Relaxed crystal structures

Ho2ScTaO7 (Imma), relaxed in r2SCAN:
{"group": "Imma", "cell": {"a": 7.213, "b": 7.37, "c": 10.292}, "sites": [["Ta", "4a", 0, 0, 0], ["Sc", "4c", 0.25, 0.25, 0.25], ["Ho", "4b", 0, 0, 0.5], ["Ho", "4d", 0.25, 0.25, 0.75], ["O", "4e", 0, 0.25, 0.6295], ["O", "4e", 0, 0.25, 0.9312], ["O", "4e", 0, 0.25, 0.3517], ["O", "16j", 0.2033, 0.028, 0.1258]]}

Ho2Zr2O7 (Fd-3m), relaxed in r2SCAN:
{"group": "Fd-3m", "origin": 2, "cell": {"a": 10.446}, "sites": [["Zr", "16c", 0, 0, 0], ["Ho", "16d", 0.5, 0.5, 0.5], ["O", "48f", 0.3416, 0.125, 0.125], ["O", "8b", 0.375, 0.375, 0.375]]}

HoTiTaO6 (Pna21), relaxed in r2SCAN:
{"group": "Pna2_1", "cell": {"a": 10.984, "b": 5.157, "c": 7.357}, "sites": [["Ho", "4a", 0.4548, 0.0434, 0.25], ["Ta", "4a", 0.3551, 0.5401, 0.5086], ["Ti", "4a", 0.3594, 0.5371, 0.9924], ["O", "4a", 0.2888, 0.8853, 0.4337], ["O", "4a", 0.2942, 0.8816, 0.0689], ["O", "4a", 0.5247, 0.7385, 0.4582], ["O", "4a", 0.5282, 0.7427, 0.0444], ["O", "4a", 0.6161, 0.3203, 0.2532], ["O", "4a", 0.3564, 0.4367, 0.2495]]}
